Relaxed structures from a DFT study of Al at the coincidence interface of Mo(110) with N-terminated wurtzite AlN(000-1)

They can include metastable forms and reference structures, such as a clean host or a free molecule. Learned potentials proposed many of the starting structures, and made any amorphous part.

A periodic cell (Al41Mo71N40), relaxed in r2SCAN with the first 32 atoms held:
152
Lattice="-2.7286 7.7175 0 -10.9142 0 0 -1.0442 -0.6612 23.7837" pbc="T T T"
N -10.884 4.419 20.343
N -5.427 4.419 20.343
N -8.123 -0.19 20.369
N -2.667 -0.19 20.369
N -10.875 1.337 20.422
N -5.418 1.337 20.422
N -8.164 2.907 20.392
N -2.707 2.907 20.392
N -13.583 5.993 20.377
N -8.126 5.993 20.377
Al -9.059 1.349 21.027
Al -3.602 1.349 21.027
Al -11.819 2.879 21.017
Al -6.362 2.879 21.017
Al -9.093 4.477 21.002
Al -3.636 4.477 21.002
Al -11.752 5.965 21.004
Al -6.295 5.965 21.004
Al -11.789 -0.212 21.061
Al -6.333 -0.212 21.061
Mo -10.664 1.088 23.52
Mo -5.207 1.088 23.52
Mo -7.94 1.014 23.633
Mo -2.483 1.014 23.633
Mo -8.805 3.602 23.628
Mo -3.348 3.602 23.628
Mo -9.786 6.134 23.608
Mo -4.329 6.134 23.608
Mo -11.526 3.683 23.651
Mo -6.069 3.683 23.651
Mo -12.526 6.201 23.652
Mo -7.07 6.201 23.652
Mo -10.529 0.442 2.018
Mo -7.813 0.433 1.999
Mo -5.073 0.437 2.017
Mo -2.355 0.432 1.996
Mo -11.421 2.992 2.006
Mo -8.707 2.99 2.014
Mo -5.964 2.991 2.004
Mo -3.253 2.988 2.016
Mo -12.354 5.569 2.025
Mo -9.611 5.582 2.038
Mo -6.898 5.567 2.028
Mo -4.151 5.582 2.037
Mo -9.622 1.714 4.242
Mo -6.894 1.716 4.248
Mo -4.161 1.713 4.232
Mo -1.435 1.717 4.25
Mo -10.527 4.291 4.244
Mo -7.8 4.281 4.237
Mo -2.338 4.285 4.248
Mo -11.443 6.864 4.246
Mo -8.711 6.864 4.246
Mo -5.986 6.862 4.25
Mo -3.257 6.864 4.238
Mo -5.075 4.288 4.254
Mo -10.525 0.427 6.474
Mo -7.802 0.432 6.477
Mo -5.081 0.438 6.478
Mo -2.348 0.432 6.458
Mo -11.451 3 6.469
Mo -8.715 3.009 6.484
Mo -5.982 3.004 6.462
Mo -3.267 3.011 6.475
Mo -12.352 5.574 6.479
Mo -9.626 5.569 6.475
Mo -6.889 5.578 6.479
Mo -4.16 5.574 6.475
Mo -1.451 1.743 8.643
Mo -9.65 1.715 8.694
Mo -6.929 1.711 8.718
Mo -4.178 1.713 8.707
Mo -10.525 4.306 8.71
Mo -7.807 4.279 8.686
Mo -5.067 4.301 8.695
Mo -2.353 4.294 8.69
Mo -5.972 6.849 8.672
Mo -11.415 6.875 8.719
Mo -8.703 6.858 8.713
Mo -3.261 6.868 8.727
Al -2.357 0.513 10.759
Mo -10.536 0.38 10.893
Mo -5.164 0.402 10.874
Mo -7.773 0.477 10.867
Mo -11.582 2.973 10.895
Mo -8.828 2.99 10.89
Mo -6.112 3.01 10.918
Mo -3.398 3.052 10.904
Mo -9.573 5.482 10.892
Mo -4.076 5.524 10.921
Mo -12.195 5.617 10.894
Mo -6.733 5.61 10.862
N -6.362 -0.163 12.83
N -9.028 1.333 12.767
N -3.568 1.34 12.776
N -0.882 -0.207 12.851
N -9.073 4.411 12.873
N -3.613 4.405 12.88
N -11.766 2.881 13.022
N -6.308 2.906 13.031
N -11.816 5.941 13.016
N -6.354 5.967 12.982
Al -8.16 -0.222 13.508
Al -2.686 -0.204 13.486
Al -10.86 1.342 13.494
Al -5.396 1.365 13.492
Al -8.105 2.888 13.527
Al -2.644 2.878 13.533
Al -10.867 4.415 13.525
Al -5.411 4.438 13.529
Al -13.609 5.959 13.508
Al -8.16 5.977 13.471
N -8.135 -0.186 15.391
N -2.676 -0.184 15.38
N -10.845 1.329 15.385
N -5.389 1.334 15.385
N -8.146 2.884 15.404
N -2.686 2.883 15.409
N -10.855 4.429 15.426
N -5.4 4.438 15.425
N -13.612 5.971 15.399
N -8.156 5.981 15.374
Al -6.328 -0.195 15.992
Al -0.873 -0.199 15.994
Al -9.059 1.344 16.015
Al -3.601 1.342 16.013
Al -11.779 2.878 15.99
Al -6.324 2.882 15.987
Al -9.058 4.438 16.003
Al -3.604 4.433 16.012
Al -11.792 5.975 15.981
Al -6.338 5.984 15.974
N -11.794 -0.192 17.881
N -6.336 -0.191 17.879
N -9.074 1.35 17.901
N -3.617 1.348 17.9
N -11.801 2.874 17.887
N -6.345 2.876 17.885
N -9.061 4.441 17.889
N -3.607 4.438 17.895
N -11.796 5.985 17.873
N -6.341 5.987 17.868
Al -8.138 -0.196 18.485
Al -2.682 -0.196 18.485
Al -10.878 1.339 18.509
Al -5.421 1.34 18.507
Al -8.153 2.898 18.496
Al -2.695 2.895 18.497
Al -10.88 4.43 18.463
Al -5.426 4.432 18.463
Al -13.597 5.986 18.486
Al -8.14 5.988 18.487

A periodic cell (Al41Mo71N40), relaxed in r2SCAN with the first 32 atoms held:
152
Lattice="-2.7286 7.7175 0 -10.9142 0 0 -1.0442 -0.6612 23.7837" pbc="T T T"
N -10.884 4.419 20.343
N -5.427 4.419 20.343
N -8.123 -0.19 20.369
N -2.667 -0.19 20.369
N -10.875 1.337 20.422
N -5.418 1.337 20.422
N -8.164 2.907 20.392
N -2.707 2.907 20.392
N -13.583 5.993 20.377
N -8.126 5.993 20.377
Al -9.059 1.349 21.027
Al -3.602 1.349 21.027
Al -11.819 2.879 21.017
Al -6.362 2.879 21.017
Al -9.093 4.477 21.002
Al -3.636 4.477 21.002
Al -11.752 5.965 21.004
Al -6.295 5.965 21.004
Al -11.789 -0.212 21.061
Al -6.333 -0.212 21.061
Mo -10.664 1.088 23.52
Mo -5.207 1.088 23.52
Mo -7.94 1.014 23.633
Mo -2.483 1.014 23.633
Mo -8.805 3.602 23.628
Mo -3.348 3.602 23.628
Mo -9.786 6.134 23.608
Mo -4.329 6.134 23.608
Mo -11.526 3.683 23.651
Mo -6.069 3.683 23.651
Mo -12.526 6.201 23.652
Mo -7.07 6.201 23.652
Mo -10.524 0.444 2.018
Mo -7.809 0.436 1.996
Mo -5.066 0.444 2.017
Mo -2.348 0.44 1.996
Mo -11.414 3 2.006
Mo -8.705 2.992 2.012
Mo -5.959 2.998 2.007
Mo -3.248 2.992 2.013
Mo -12.351 5.571 2.027
Mo -9.604 5.59 2.033
Mo -6.89 5.572 2.028
Mo -4.146 5.59 2.035
Mo -9.612 1.721 4.236
Mo -6.885 1.727 4.246
Mo -4.15 1.721 4.236
Mo -10.522 4.288 4.247
Mo -7.799 4.298 4.245
Mo -2.333 4.3 4.242
Mo -8.707 6.874 4.239
Mo -5.974 6.868 4.249
Mo -3.249 6.874 4.241
Mo -1.431 1.723 4.251
Mo -5.054 4.292 4.254
Mo -11.432 6.872 4.251
Mo -5.98 3.022 6.444
Mo -10.521 0.445 6.489
Mo -7.801 0.448 6.464
Mo -5.06 0.445 6.468
Mo -2.323 0.44 6.474
Mo -11.433 3.023 6.459
Mo -8.701 3.021 6.488
Mo -3.237 3.015 6.49
Mo -12.337 5.584 6.473
Mo -9.617 5.595 6.482
Mo -6.874 5.584 6.459
Mo -4.154 5.585 6.492
Mo -4.175 1.749 8.638
Mo -8.691 6.851 8.649
Mo -9.643 1.743 8.685
Mo -6.902 1.726 8.714
Mo -1.441 1.724 8.745
Mo -10.515 4.318 8.7
Mo -7.798 4.299 8.676
Mo -5.05 4.324 8.687
Mo -2.328 4.298 8.705
Mo -11.404 6.894 8.739
Mo -5.949 6.891 8.736
Mo -3.214 6.863 8.712
Al -5.066 0.417 10.743
Mo -10.521 0.415 10.893
Mo -7.776 0.509 10.852
Mo -2.278 0.488 10.869
Mo -3.466 2.938 10.922
Mo -11.51 3.027 10.905
Mo -6.077 3.037 10.883
Mo -8.829 3.055 10.897
Mo -4.056 5.51 10.923
Mo -12.19 5.63 10.897
Mo -9.457 5.61 10.931
Mo -6.736 5.594 10.888
N -6.394 -0.233 12.833
N -0.911 -0.191 12.793
N -9.044 1.325 12.763
N -3.549 1.359 12.821
N -9.074 4.396 12.875
N -3.627 4.398 12.877
N -11.769 2.899 13.02
N -6.321 2.868 13.015
N -11.839 5.938 13.012
N -6.366 5.942 13.006
Al -8.175 -0.234 13.505
Al -2.714 -0.22 13.5
Al -5.406 1.317 13.45
Al -10.875 1.354 13.49
Al -8.111 2.867 13.532
Al -2.643 2.887 13.547
Al -10.869 4.425 13.53
Al -5.426 4.407 13.524
Al -13.632 5.958 13.491
Al -8.162 5.954 13.498
N -8.15 -0.191 15.392
N -2.682 -0.193 15.386
N -10.858 1.326 15.379
N -5.398 1.315 15.363
N -8.154 2.874 15.406
N -2.69 2.887 15.42
N -10.861 4.43 15.428
N -5.407 4.422 15.424
N -13.628 5.976 15.385
N -8.162 5.968 15.39
Al -6.338 -0.203 15.989
Al -0.883 -0.2 15.998
Al -9.069 1.337 16.015
Al -3.612 1.339 16.003
Al -11.785 2.878 15.994
Al -6.327 2.864 15.98
Al -9.065 4.429 16.01
Al -3.613 4.433 16.011
Al -11.805 5.974 15.979
Al -6.342 5.97 15.977
N -11.798 -0.193 17.883
N -6.342 -0.196 17.878
N -9.08 1.346 17.901
N -3.623 1.346 17.895
N -11.804 2.871 17.889
N -6.348 2.869 17.881
N -9.066 4.436 17.893
N -3.611 4.439 17.894
N -11.804 5.981 17.872
N -6.344 5.981 17.87
Al -8.143 -0.199 18.484
Al -2.688 -0.198 18.484
Al -10.882 1.337 18.511
Al -5.425 1.336 18.507
Al -8.155 2.893 18.496
Al -2.701 2.893 18.494
Al -10.885 4.428 18.464
Al -5.43 4.426 18.462
Al -13.602 5.984 18.488
Al -8.144 5.984 18.486
